Relaxed structures from a DFT study of these cases:
- Si2H6 adsorbed on dried amorphous SiO2, with strained, exposed Si and 1.4 free OH per nm²
- the reaction Si2H6 → SiH2(SiH3)* + H* (opening one of the surface's Si-O bonds) on dried amorphous SiO2, with strained, exposed Si and 1.4 free OH per nm²

They can include metastable forms and reference structures, such as a clean host or a free molecule. Learned potentials proposed many of the starting structures, and made any amorphous part.

A slab (H14O58Si31), relaxed in r2SCAN+rVV10 with the first 34 atoms held:
103
Lattice="12.0481 0 0 -0.1842 12.0409 0 0 0 30" pbc="T T F"
H 6.495 8.504 6
H 1.397 2.37 6.221
H 5.891 4.253 6.189
H 11.44 11.547 6.236
O 0.269 11.59 6.618
O 0.771 2.226 6.933
O 8.161 3.645 7.092
H 10.634 4.226 7.212
Si 6.606 3.958 7.436
Si 6.571 8.685 7.449
Si 0.771 0.764 7.654
O 7.192 10.182 7.744
H 2.94 4.14 7.884
Si 9.444 3.98 8.027
O 5.941 2.668 8.148
O 7.549 7.546 8.092
O 5.076 8.57 8.086
O 2.237 0.405 8.21
O 6.488 5.182 8.481
O 9.145 0.083 8.704
O 11.695 0.874 8.784
O 9.067 5.368 8.81
O 3.884 10.753 8.875
O 9.703 2.679 8.951
Si 7.654 6.183 8.968
Si 7.948 10.878 9
Si 3.326 0.06 9.346
Si 10.2 1.178 9.301
Si 4.285 9.267 9.312
O 8.806 9.659 9.647
O 2.968 8.441 9.835
O 6.863 11.426 10.101
O 5.329 9.28 10.562
O 2.308 11.819 10.685
Si 2.978 4.296 9.354
O 3.075 5.888 9.519
Si 5.34 2.507 9.635
O 4.485 1.142 9.653
O 4.33 3.695 10.006
O 1.741 3.649 10.205
O 7.4 6.401 10.554
Si 2.863 7.041 10.602
O 6.588 2.655 10.652
O 10.472 1.081 10.869
O 1.402 6.792 11.264
Si 9.109 9.528 11.279
O 9.172 3.251 11.536
O 4.091 7.123 11.67
O 10.523 10.173 11.731
Si 7.072 11.626 11.68
O 8.12 0.941 11.838
Si 7.739 2.518 11.754
Si 1.371 3.326 11.762
O 9.015 7.997 11.787
Si 10.457 2.303 11.921
O 11.813 3.161 11.887
Si 7.74 7.008 12.018
Si 5.05 8.42 11.955
O 7.952 10.339 12.084
Si 2.032 0.297 12.16
O 2.104 1.939 12.222
O 6.449 7.861 12.519
O 0.314 11.923 12.497
O 5.796 11.934 12.643
O 1.786 4.634 12.676
Si 1.205 6.177 12.755
O 4.315 9.391 13.009
Si 11.337 10.769 13.011
O 8.069 5.891 13.149
O 7.235 2.959 13.197
O 10.203 1.606 13.337
O 11.745 6.119 13.35
O 2.829 11.641 13.25
O 0.225 9.567 13.563
H 4.474 3.815 13.721
O 1.941 7.326 13.665
Si 3.614 10.441 14.022
O 10.266 11.341 14.148
Si 9.337 0.526 14.235
Si 6.265 0.08 14.277
O 7.701 11.725 14.306
Si 1.204 8.59 14.414
Si 7.544 2.643 14.76
Si 8.276 5.696 14.767
H 1.124 2.568 14.923
Si 11.417 6.357 14.95
O 2.475 9.565 14.868
O 4.858 11.175 14.862
O 6.259 1.574 14.995
Si 3.927 4.131 15.064
H 3.382 5.511 15.063
O 9.813 6.14 15.11
O 8.827 1.742 15.263
O 7.858 4.168 15.277
O 0.104 7.786 15.365
O 7.356 6.731 15.6
H 2.915 1.209 15.781
Si 2.337 2.577 15.784
H 6.455 6.47 15.8
O 0.126 5.257 15.876
H 5.061 4.115 16.033
H 11.741 4.408 15.992
H 1.912 2.906 17.169

A slab (H14O58Si31), relaxed in r2SCAN+rVV10 with the first 34 atoms held:
103
Lattice="12.0481 0 0 -0.1842 12.0409 0 0 0 30" pbc="T T F"
H 6.495 8.504 6
H 1.397 2.37 6.221
H 5.891 4.253 6.189
H 11.44 11.547 6.236
O 0.269 11.59 6.618
O 0.771 2.226 6.933
O 8.161 3.645 7.092
H 10.634 4.226 7.212
Si 6.606 3.958 7.436
Si 6.571 8.685 7.449
Si 0.771 0.764 7.654
O 7.192 10.182 7.744
H 2.94 4.14 7.884
Si 9.444 3.98 8.027
O 5.941 2.668 8.148
O 7.549 7.546 8.092
O 5.076 8.57 8.086
O 2.237 0.405 8.21
O 6.488 5.182 8.481
O 9.145 0.083 8.704
O 11.695 0.874 8.784
O 9.067 5.368 8.81
O 3.884 10.753 8.875
O 9.703 2.679 8.951
Si 7.654 6.183 8.968
Si 7.948 10.878 9
Si 3.326 0.06 9.346
Si 10.2 1.178 9.301
Si 4.285 9.267 9.312
O 8.806 9.659 9.647
O 2.968 8.441 9.835
O 6.863 11.426 10.101
O 5.329 9.28 10.562
O 2.308 11.819 10.685
Si 2.98 4.296 9.354
O 3.074 5.888 9.519
Si 5.341 2.506 9.635
O 4.484 1.142 9.652
O 4.333 3.697 10.007
O 1.744 3.647 10.204
O 6.591 2.65 10.649
O 7.399 6.401 10.554
Si 2.862 7.04 10.602
O 10.469 1.08 10.869
O 1.402 6.792 11.266
Si 9.11 9.527 11.279
O 9.172 3.249 11.537
O 4.092 7.122 11.669
O 10.524 10.172 11.729
Si 7.072 11.624 11.681
O 8.12 0.939 11.846
Si 7.738 2.517 11.755
Si 1.371 3.325 11.762
O 9.016 7.996 11.786
Si 10.457 2.301 11.921
O 11.814 3.16 11.883
Si 7.741 7.007 12.017
Si 5.05 8.419 11.954
O 7.953 10.338 12.084
Si 2.031 0.295 12.161
O 2.103 1.937 12.224
O 6.45 7.86 12.519
O 0.314 11.921 12.497
O 5.795 11.93 12.643
O 1.786 4.632 12.676
Si 1.205 6.175 12.756
O 4.316 9.387 13.012
Si 11.336 10.768 13.011
O 8.069 5.889 13.146
O 7.228 2.963 13.194
O 2.829 11.638 13.249
O 10.207 1.605 13.337
O 11.746 6.115 13.352
O 0.223 9.566 13.564
H 4.451 3.778 13.732
O 1.941 7.324 13.667
Si 3.614 10.438 14.022
O 10.262 11.34 14.144
Si 9.334 0.527 14.232
Si 6.264 0.078 14.277
O 7.698 11.723 14.309
Si 1.202 8.588 14.415
Si 7.537 2.646 14.757
Si 8.275 5.697 14.765
H 1.081 2.566 14.916
O 2.474 9.564 14.868
O 4.856 11.174 14.862
O 6.255 1.574 14.992
Si 11.417 6.354 14.952
Si 3.903 4.093 15.074
H 3.369 5.478 15.077
O 9.812 6.135 15.112
O 8.822 1.746 15.255
O 7.849 4.172 15.275
O 0.102 7.784 15.366
O 7.363 6.743 15.595
H 6.44 6.525 15.737
H 2.852 1.178 15.771
Si 2.293 2.554 15.78
O 0.125 5.256 15.88
H 5.032 4.064 16.048
H 11.737 4.409 16
H 1.872 2.881 17.166

A slab (H14O58Si31), relaxed in r2SCAN+rVV10 with the first 34 atoms held:
103
Lattice="12.0481 0 0 -0.1842 12.0409 0 0 0 30" pbc="T T F"
H 6.495 8.504 6
H 1.397 2.37 6.221
H 5.891 4.253 6.189
H 11.44 11.547 6.236
O 0.269 11.59 6.618
O 0.771 2.226 6.933
O 8.161 3.645 7.092
H 10.634 4.226 7.212
Si 6.606 3.958 7.436
Si 6.571 8.685 7.449
Si 0.771 0.764 7.654
O 7.192 10.182 7.744
H 2.94 4.14 7.884
Si 9.444 3.98 8.027
O 5.941 2.668 8.148
O 7.549 7.546 8.092
O 5.076 8.57 8.086
O 2.237 0.405 8.21
O 6.488 5.182 8.481
O 9.145 0.083 8.704
O 11.695 0.874 8.784
O 9.067 5.368 8.81
O 3.884 10.753 8.875
O 9.703 2.679 8.951
Si 7.654 6.183 8.968
Si 7.948 10.878 9
Si 3.326 0.06 9.346
Si 10.2 1.178 9.301
Si 4.285 9.267 9.312
O 8.806 9.659 9.647
O 2.968 8.441 9.835
O 6.863 11.426 10.101
O 5.329 9.28 10.562
O 2.308 11.819 10.685
Si 3.112 4.314 9.326
O 3.133 5.905 9.504
Si 5.382 2.484 9.636
O 4.465 1.16 9.662
O 4.465 3.746 10.011
O 1.91 3.596 10.122
O 7.36 6.399 10.548
O 6.694 2.522 10.563
Si 2.863 7.037 10.593
O 10.458 1.156 10.898
O 1.392 6.779 11.235
Si 9.096 9.466 11.251
O 11.81 3.407 11.392
Si 1.365 3.357 11.621
O 10.55 10.074 11.565
O 9.146 3.243 11.663
O 4.077 7.116 11.675
Si 7.101 11.578 11.698
Si 7.746 2.427 11.76
Si 10.578 2.472 11.845
O 8.987 7.945 11.793
O 8.159 0.87 11.932
Si 7.698 6.972 12.023
Si 5.022 8.421 11.957
Si 1.943 0.289 12.125
O 7.974 10.286 12.094
O 1.927 1.928 12.181
O 0.236 11.869 12.422
O 6.422 7.855 12.542
O 1.776 4.61 12.609
Si 1.166 6.131 12.711
O 5.843 11.782 12.714
Si 11.253 10.711 12.875
O 4.222 9.377 12.986
O 7.014 2.872 13.105
O 8.02 5.832 13.132
O 2.713 11.632 13.24
O 11.71 6.027 13.322
O 10.885 2.088 13.36
O 0.129 9.519 13.475
O 1.857 7.274 13.667
O 10.068 11.263 13.864
Si 3.462 10.4 13.993
Si 1.083 8.555 14.353
Si 5.973 11.894 14.366
Si 7.527 2.419 14.576
H 0.871 2.806 14.687
Si 8.265 5.47 14.719
O 7.406 11.174 14.719
O 8.808 1.412 14.752
Si 11.546 2.279 14.842
O 2.334 9.525 14.833
Si 11.367 6.297 14.914
O 4.645 11.103 14.901
Si 8.92 11.826 14.913
O 6.278 1.386 14.982
O 7.996 3.891 15.144
O 9.783 5.994 15.068
O -0.036 7.783 15.304
H 11.641 0.944 15.488
H 7.09 7.21 15.488
O 7.202 6.27 15.641
H 10.713 3.161 15.672
O 0.083 5.253 15.896
H 0.894 5.571 16.297
H 11.092 10.836 17.004
Si 9.681 11.293 17.056
H 8.846 10.202 17.624
H 9.765 0.439 17.942

A slab (H14O58Si31), relaxed in r2SCAN+rVV10 with the first 34 atoms held:
103
Lattice="12.0481 0 0 -0.1842 12.0409 0 0 0 30" pbc="T T F"
H 6.495 8.504 6
H 1.397 2.37 6.221
H 5.891 4.253 6.189
H 11.44 11.547 6.236
O 0.269 11.59 6.618
O 0.771 2.226 6.933
O 8.161 3.645 7.092
H 10.634 4.226 7.212
Si 6.606 3.958 7.436
Si 6.571 8.685 7.449
Si 0.771 0.764 7.654
O 7.192 10.182 7.744
H 2.94 4.14 7.884
Si 9.444 3.98 8.027
O 5.941 2.668 8.148
O 7.549 7.546 8.092
O 5.076 8.57 8.086
O 2.237 0.405 8.21
O 6.488 5.182 8.481
O 9.145 0.083 8.704
O 11.695 0.874 8.784
O 9.067 5.368 8.81
O 3.884 10.753 8.875
O 9.703 2.679 8.951
Si 7.654 6.183 8.968
Si 7.948 10.878 9
Si 3.326 0.06 9.346
Si 10.2 1.178 9.301
Si 4.285 9.267 9.312
O 8.806 9.659 9.647
O 2.968 8.441 9.835
O 6.863 11.426 10.101
O 5.329 9.28 10.562
O 2.308 11.819 10.685
Si 2.925 4.274 9.377
Si 5.338 2.521 9.636
O 3.009 5.866 9.574
O 4.497 1.139 9.662
O 4.291 3.68 10.008
O 1.691 3.608 10.24
O 7.394 6.445 10.54
O 6.619 2.757 10.603
Si 2.867 7.051 10.637
O 10.422 1.019 10.885
Si 9.227 9.544 11.221
O 1.439 6.832 11.375
O 10.753 10.021 11.443
O 9.237 3.209 11.689
O 4.125 7.137 11.674
Si 7.156 11.653 11.669
O 8.045 1.036 11.835
Si 7.726 2.607 11.756
Si 1.342 3.256 11.808
O 9.053 8.039 11.773
O 11.815 2.96 12.037
Si 7.754 7.087 11.975
Si 5.062 8.446 11.959
Si 10.426 2.129 12.063
O 8.198 10.485 12.068
Si 2.087 0.28 12.175
O 2.156 1.913 12.254
O 6.498 7.971 12.499
O 0.377 11.856 12.472
O 1.739 4.577 12.704
O 5.91 11.819 12.695
Si 1.221 6.127 12.823
Si 11.518 10.545 12.776
O 4.335 9.396 13.032
O 7.127 3.166 13.123
O 8.059 5.983 13.104
O 0.494 9.378 13.244
O 2.892 11.651 13.274
O 11.742 6.129 13.381
O 10.135 1.367 13.472
O 2.019 7.156 13.831
O 10.357 10.88 13.867
Si 3.675 10.457 14.054
Si 6.355 0.104 14.303
Si 9.621 0.102 14.399
Si 1.3 8.536 14.372
O 7.794 11.798 14.478
Si 7.317 2.946 14.705
Si 8.141 5.922 14.732
O 6.245 1.656 14.884
Si 11.341 6.45 14.946
O 2.52 9.554 14.875
O 4.924 11.199 14.894
O 9.726 6.251 15.084
O 7.401 4.522 15.208
O 0.063 7.9 15.299
O 8.649 2.375 15.426
O 7.251 7.048 15.48
H 7.603 7.938 15.52
H 10.054 0.269 15.782
O 11.945 5.34 15.967
H 0.783 5.491 16.301
H 10.969 2.444 16.471
Si 9.549 2.712 16.786
H 9.397 4.146 17.132
H 8.658 11.984 18.238
Si 8.737 1.392 18.543
H 7.304 1.718 18.766
H 9.49 1.679 19.792

A slab (H14O58Si31), relaxed in r2SCAN+rVV10 with the first 34 atoms held:
103
Lattice="12.0481 0 0 -0.1842 12.0409 0 0 0 30" pbc="T T F"
H 6.495 8.504 6
H 1.397 2.37 6.221
H 5.891 4.253 6.189
H 11.44 11.547 6.236
O 0.269 11.59 6.618
O 0.771 2.226 6.933
O 8.161 3.645 7.092
H 10.634 4.226 7.212
Si 6.606 3.958 7.436
Si 6.571 8.685 7.449
Si 0.771 0.764 7.654
O 7.192 10.182 7.744
H 2.94 4.14 7.884
Si 9.444 3.98 8.027
O 5.941 2.668 8.148
O 7.549 7.546 8.092
O 5.076 8.57 8.086
O 2.237 0.405 8.21
O 6.488 5.182 8.481
O 9.145 0.083 8.704
O 11.695 0.874 8.784
O 9.067 5.368 8.81
O 3.884 10.753 8.875
O 9.703 2.679 8.951
Si 7.654 6.183 8.968
Si 7.948 10.878 9
Si 3.326 0.06 9.346
Si 10.2 1.178 9.301
Si 4.285 9.267 9.312
O 8.806 9.659 9.647
O 2.968 8.441 9.835
O 6.863 11.426 10.101
O 5.329 9.28 10.562
O 2.308 11.819 10.685
Si 2.978 4.296 9.355
O 3.075 5.888 9.521
Si 5.341 2.506 9.636
O 4.485 1.141 9.652
O 4.332 3.696 10.006
O 1.743 3.648 10.206
O 7.393 6.406 10.551
Si 2.864 7.041 10.604
O 6.591 2.65 10.651
O 10.467 1.079 10.87
O 1.405 6.793 11.27
Si 9.112 9.531 11.277
O 9.172 3.248 11.539
O 4.097 7.123 11.668
O 10.525 10.174 11.729
Si 7.071 11.626 11.681
Si 7.737 2.519 11.758
Si 1.372 3.325 11.764
O 9.016 8 11.785
O 8.117 0.94 11.85
Si 10.457 2.299 11.922
O 11.814 3.157 11.885
Si 7.742 7.009 12.01
Si 5.051 8.42 11.956
O 7.954 10.34 12.085
Si 2.033 0.296 12.161
O 2.106 1.938 12.221
O 6.457 7.871 12.526
O 0.315 11.922 12.499
O 5.794 11.929 12.644
O 1.784 4.632 12.677
Si 1.205 6.173 12.76
O 4.319 9.388 13.015
Si 11.338 10.769 13.012
O 8.075 5.896 13.139
O 7.229 2.967 13.198
O 2.832 11.637 13.247
O 10.205 1.6 13.337
O 11.743 6.115 13.352
O 0.222 9.566 13.564
O 1.938 7.323 13.671
H 4.451 3.8 13.813
Si 3.612 10.438 14.024
O 10.259 11.335 14.146
Si 9.332 0.525 14.233
Si 6.262 0.08 14.278
O 7.697 11.714 14.315
Si 1.2 8.587 14.418
Si 7.538 2.648 14.761
Si 8.258 5.691 14.759
H 1.063 2.58 14.893
Si 11.406 6.356 14.95
O 2.472 9.564 14.868
O 4.86 11.169 14.864
O 6.258 1.573 14.992
O 9.795 6.159 15.105
Si 3.895 4.096 15.158
H 3.347 5.474 15.174
O 8.82 1.74 15.257
O 7.87 4.168 15.277
H 7.229 7.561 15.439
O 0.093 7.786 15.365
O 7.218 6.614 15.584
H 2.799 1.163 15.755
Si 2.257 2.547 15.782
O 0.102 5.259 15.886
H 11.727 4.403 15.991
H 5 4.019 16.15
H 1.793 2.834 17.164

A slab (H14O58Si31), relaxed in r2SCAN+rVV10 with the first 34 atoms held:
103
Lattice="12.0481 0 0 -0.1842 12.0409 0 0 0 30" pbc="T T F"
H 6.495 8.504 6
H 1.397 2.37 6.221
H 5.891 4.253 6.189
H 11.44 11.547 6.236
O 0.269 11.59 6.618
O 0.771 2.226 6.933
O 8.161 3.645 7.092
H 10.634 4.226 7.212
Si 6.606 3.958 7.436
Si 6.571 8.685 7.449
Si 0.771 0.764 7.654
O 7.192 10.182 7.744
H 2.94 4.14 7.884
Si 9.444 3.98 8.027
O 5.941 2.668 8.148
O 7.549 7.546 8.092
O 5.076 8.57 8.086
O 2.237 0.405 8.21
O 6.488 5.182 8.481
O 9.145 0.083 8.704
O 11.695 0.874 8.784
O 9.067 5.368 8.81
O 3.884 10.753 8.875
O 9.703 2.679 8.951
Si 7.654 6.183 8.968
Si 7.948 10.878 9
Si 3.326 0.06 9.346
Si 10.2 1.178 9.301
Si 4.285 9.267 9.312
O 8.806 9.659 9.647
O 2.968 8.441 9.835
O 6.863 11.426 10.101
O 5.329 9.28 10.562
O 2.308 11.819 10.685
Si 2.925 4.276 9.375
Si 5.337 2.522 9.635
O 3.014 5.868 9.569
O 4.498 1.138 9.662
O 4.29 3.679 10.008
O 1.69 3.61 10.236
O 7.395 6.445 10.54
O 6.617 2.759 10.603
Si 2.866 7.05 10.636
O 10.424 1.023 10.887
Si 9.226 9.547 11.223
O 1.439 6.819 11.368
O 10.75 10.026 11.45
O 9.237 3.215 11.677
O 4.126 7.136 11.672
Si 7.156 11.655 11.668
O 8.047 1.038 11.833
Si 7.727 2.609 11.751
Si 1.348 3.26 11.806
O 9.052 8.042 11.773
O 11.818 2.967 12.039
Si 7.754 7.089 11.975
Si 5.06 8.446 11.96
Si 10.427 2.141 12.056
O 8.197 10.488 12.07
Si 2.087 0.282 12.175
O 2.158 1.914 12.25
O 6.498 7.972 12.5
O 0.374 11.864 12.473
O 1.751 4.576 12.702
O 5.909 11.824 12.693
Si 1.23 6.125 12.826
Si 11.517 10.553 12.782
O 4.334 9.398 13.031
O 7.137 3.169 13.122
O 8.064 5.987 13.104
O 0.488 9.39 13.259
O 2.89 11.651 13.274
O 11.749 6.113 13.381
O 10.126 1.394 13.473
O 2.023 7.171 13.813
O 10.354 10.902 13.871
Si 3.669 10.454 14.055
Si 6.347 0.109 14.301
Si 9.615 0.121 14.391
Si 1.298 8.532 14.378
O 7.791 11.813 14.479
Si 7.3 2.953 14.705
Si 8.147 5.923 14.731
O 6.23 1.663 14.876
O 2.517 9.556 14.878
O 4.922 11.201 14.892
Si 11.359 6.436 14.95
O 9.738 6.213 15.092
O 7.396 4.526 15.205
O 0.055 7.891 15.29
O 8.62 2.374 15.452
O 7.27 7.055 15.482
H 7.624 7.945 15.52
H 10.05 0.31 15.775
O 0.035 5.408 15.974
H 11.681 4.546 16.108
H 10.96 2.661 16.401
Si 9.523 2.712 16.796
H 9.247 4.102 17.241
H 7.551 0.908 18.427
H 9.57 11.964 18.377
Si 9.006 1.196 18.508
H 9.306 1.811 19.825

A slab (H8O58Si29), relaxed in r2SCAN+rVV10 with the first 34 atoms held:
95
Lattice="12.0481 0 0 -0.1842 12.0409 0 0 0 30" pbc="T T F"
H 6.495 8.504 6
H 1.397 2.37 6.221
H 5.891 4.253 6.189
H 11.44 11.547 6.236
O 0.269 11.59 6.618
O 0.771 2.226 6.933
O 8.161 3.645 7.092
H 10.634 4.226 7.212
Si 6.606 3.958 7.436
Si 6.571 8.685 7.449
Si 0.771 0.764 7.654
O 7.192 10.182 7.744
H 2.94 4.14 7.884
Si 9.444 3.98 8.027
O 5.941 2.668 8.148
O 7.549 7.546 8.092
O 5.076 8.57 8.086
O 2.237 0.405 8.21
O 6.488 5.182 8.481
O 9.145 0.083 8.704
O 11.695 0.874 8.784
O 9.067 5.368 8.81
O 3.884 10.753 8.875
O 9.703 2.679 8.951
Si 7.654 6.183 8.968
Si 7.948 10.878 9
Si 3.326 0.06 9.346
Si 10.2 1.178 9.301
Si 4.285 9.267 9.312
O 8.806 9.659 9.647
O 2.968 8.441 9.835
O 6.863 11.426 10.101
O 5.329 9.28 10.562
O 2.308 11.819 10.685
Si 2.978 4.294 9.355
O 3.068 5.887 9.522
Si 5.34 2.506 9.634
O 4.484 1.142 9.652
O 4.334 3.698 10.005
O 1.745 3.641 10.205
O 6.593 2.647 10.645
O 7.397 6.401 10.554
Si 2.861 7.041 10.604
O 10.468 1.079 10.869
O 1.406 6.797 11.278
Si 9.109 9.525 11.279
O 9.172 3.248 11.539
O 4.094 7.122 11.668
O 10.524 10.165 11.729
Si 7.072 11.624 11.681
Si 7.738 2.517 11.753
Si 1.374 3.323 11.765
O 9.014 7.995 11.786
O 8.119 0.939 11.852
Si 10.459 2.302 11.92
O 11.814 3.163 11.883
Si 7.739 7.007 12.017
Si 5.05 8.42 11.954
O 7.954 10.338 12.085
Si 2.029 0.293 12.162
O 2.094 1.933 12.229
O 6.449 7.862 12.521
O 0.312 11.913 12.495
O 5.793 11.928 12.642
O 1.792 4.628 12.678
Si 1.212 6.166 12.764
O 4.313 9.388 13.01
Si 11.336 10.76 13.011
O 8.063 5.888 13.147
O 7.221 2.97 13.188
O 10.214 1.602 13.336
O 2.823 11.637 13.255
O 11.748 6.11 13.352
O 0.225 9.558 13.563
O 1.947 7.308 13.687
Si 3.611 10.436 14.023
O 10.259 11.337 14.141
Si 9.332 0.527 14.226
Si 6.261 0.079 14.276
O 7.696 11.724 14.312
Si 1.202 8.579 14.418
Si 7.53 2.647 14.75
Si 8.271 5.696 14.765
O 2.473 9.558 14.869
O 4.854 11.173 14.862
O 6.252 1.577 14.986
Si 11.418 6.345 14.952
O 9.814 6.112 15.109
O 8.82 1.754 15.244
O 7.814 4.177 15.277
O 0.094 7.781 15.366
O 7.383 6.759 15.598
H 6.452 6.574 15.729
O 0.132 5.256 15.882
H 11.762 4.4 15.994

A slab (H14O58Si31), relaxed in r2SCAN+rVV10 with the first 34 atoms held:
103
Lattice="12.0481 0 0 -0.1842 12.0409 0 0 0 30" pbc="T T F"
H 6.495 8.504 6
H 1.397 2.37 6.221
H 5.891 4.253 6.189
H 11.44 11.547 6.236
O 0.269 11.59 6.618
O 0.771 2.226 6.933
O 8.161 3.645 7.092
H 10.634 4.226 7.212
Si 6.606 3.958 7.436
Si 6.571 8.685 7.449
Si 0.771 0.764 7.654
O 7.192 10.182 7.744
H 2.94 4.14 7.884
Si 9.444 3.98 8.027
O 5.941 2.668 8.148
O 7.549 7.546 8.092
O 5.076 8.57 8.086
O 2.237 0.405 8.21
O 6.488 5.182 8.481
O 9.145 0.083 8.704
O 11.695 0.874 8.784
O 9.067 5.368 8.81
O 3.884 10.753 8.875
O 9.703 2.679 8.951
Si 7.654 6.183 8.968
Si 7.948 10.878 9.001
Si 3.326 0.06 9.347
Si 10.2 1.178 9.301
Si 4.285 9.267 9.312
O 8.806 9.659 9.647
O 2.968 8.441 9.835
O 6.863 11.426 10.101
O 5.329 9.28 10.562
O 2.308 11.819 10.685
Si 2.929 4.257 9.376
Si 5.337 2.513 9.622
O 3.014 5.852 9.563
O 4.497 1.134 9.66
O 4.297 3.67 10.02
O 1.692 3.561 10.215
O 6.678 2.715 10.498
O 7.384 6.437 10.537
Si 2.865 7.039 10.625
O 10.349 0.996 10.886
Si 9.176 9.571 11.262
O 1.449 6.774 11.365
O 10.676 10.035 11.63
Si 7.67 2.642 11.746
O 4.121 7.129 11.662
Si 7.091 11.671 11.687
Si 1.332 3.195 11.779
O 9.206 3.186 11.775
O 9.017 8.051 11.769
Si 5.062 8.433 11.949
O 7.948 1.068 11.957
O 11.802 2.893 12.013
Si 7.745 7.076 11.971
Si 10.398 2.084 12.079
O 8.13 10.502 12.101
Si 2.076 0.245 12.172
O 2.148 1.87 12.255
O 6.476 7.929 12.512
O 0.38 11.793 12.45
O 5.783 11.835 12.649
O 1.759 4.495 12.674
Si 1.246 6.035 12.8
Si 11.678 10.411 12.841
O 6.888 3.34 12.955
O 0.742 9.235 13.035
O 4.366 9.388 13.031
O 8.075 5.965 13.083
O 11.755 6.02 13.328
O 2.843 11.593 13.279
O 10.161 1.24 13.459
O 2.074 7.011 13.827
Si 3.644 10.411 14.045
Si 6.139 0.213 14.253
Si 1.374 8.417 14.3
O 10.905 10.597 14.256
Si 7.094 3.054 14.53
O 7.56 11.977 14.527
Si 9.078 0.916 14.651
O 5.979 1.804 14.737
Si 8.156 5.913 14.707
Si 11.359 6.369 14.886
O 2.575 9.428 14.859
O 4.813 11.244 14.897
O 8.496 2.397 14.977
O 9.749 6.118 15.067
O 0.051 7.843 15.15
O 7.292 4.561 15.166
O 7.467 7.173 15.45
H 6.509 7.208 15.47
H 9.801 0.425 15.808
Si 11.38 10.78 15.841
O 0.053 5.383 15.94
H 11.888 0.164 16.105
H 0.623 10.096 16.067
H 11.645 4.575 16.18
H 8.397 10.235 16.869
H 9.909 8.395 17.317
Si 9.774 9.871 17.28
H 10.031 10.409 18.643

A slab (H8O58Si29), relaxed in r2SCAN+rVV10 with the first 34 atoms held:
95
Lattice="12.0481 0 0 -0.1842 12.0409 0 0 0 30" pbc="T T F"
H 6.495 8.504 6
H 1.397 2.37 6.221
H 5.891 4.253 6.189
H 11.44 11.547 6.236
O 0.269 11.59 6.618
O 0.771 2.226 6.933
O 8.161 3.645 7.092
H 10.634 4.226 7.212
Si 6.606 3.958 7.436
Si 6.571 8.685 7.449
Si 0.771 0.764 7.654
O 7.192 10.182 7.744
H 2.94 4.14 7.884
Si 9.444 3.98 8.027
O 5.941 2.668 8.148
O 7.549 7.546 8.092
O 5.076 8.57 8.086
O 2.237 0.405 8.21
O 6.488 5.182 8.481
O 9.145 0.083 8.704
O 11.695 0.874 8.784
O 9.067 5.368 8.81
O 3.884 10.753 8.875
O 9.703 2.679 8.951
Si 7.654 6.183 8.968
Si 7.948 10.878 9
Si 3.326 0.06 9.346
Si 10.2 1.178 9.301
Si 4.285 9.267 9.312
O 8.806 9.659 9.647
O 2.968 8.441 9.835
O 6.863 11.426 10.101
O 5.329 9.28 10.562
O 2.308 11.819 10.685
Si 3.043 4.285 9.36
O 3.119 5.879 9.522
O 4.478 1.138 9.643
Si 5.369 2.469 9.633
O 4.408 3.695 10.024
O 1.817 3.622 10.205
O 7.37 6.402 10.546
O 6.673 2.435 10.591
Si 2.868 7.033 10.596
O 10.403 1.056 10.873
O 1.401 6.773 11.241
Si 9.114 9.496 11.26
O 9.155 3.201 11.59
O 10.552 10.111 11.639
Si 1.377 3.314 11.746
O 4.09 7.116 11.668
Si 7.052 11.578 11.701
Si 7.725 2.482 11.789
O 11.813 3.167 11.764
O 9.004 7.971 11.776
Si 10.485 2.285 11.929
Si 7.713 7.004 12.008
Si 5.033 8.42 11.956
O 8.134 0.886 12.115
O 7.967 10.314 12.078
Si 1.999 0.28 12.155
O 2.065 1.919 12.239
O 0.282 11.886 12.449
O 6.443 7.884 12.521
O 5.746 11.868 12.616
O 1.759 4.62 12.671
Si 1.168 6.156 12.729
Si 11.284 10.747 12.948
O 4.267 9.372 13.003
O 7.039 3.06 13.096
O 8.026 5.884 13.13
O 10.339 1.588 13.346
O 11.699 6.099 13.306
O 2.774 11.616 13.256
O 0.151 9.558 13.57
O 1.887 7.302 13.659
Si 9.204 0.533 14.019
Si 3.552 10.41 14.02
O 10.102 11.296 13.963
Si 6.194 0.042 14.268
Si 1.135 8.567 14.398
O 7.6 11.653 14.371
Si 7.373 2.686 14.651
Si 8.2 5.682 14.75
O 6.13 1.58 14.887
Si 11.359 6.306 14.909
O 2.411 9.532 14.858
O 4.788 11.143 14.861
O 8.683 1.795 14.987
O 9.757 6.097 15.075
O 7.689 4.185 15.234
O 0.041 7.745 15.346
O 7.226 6.669 15.583
H 7.427 7.606 15.582
O -0.02 5.136 15.81
H 0.823 5.317 16.227
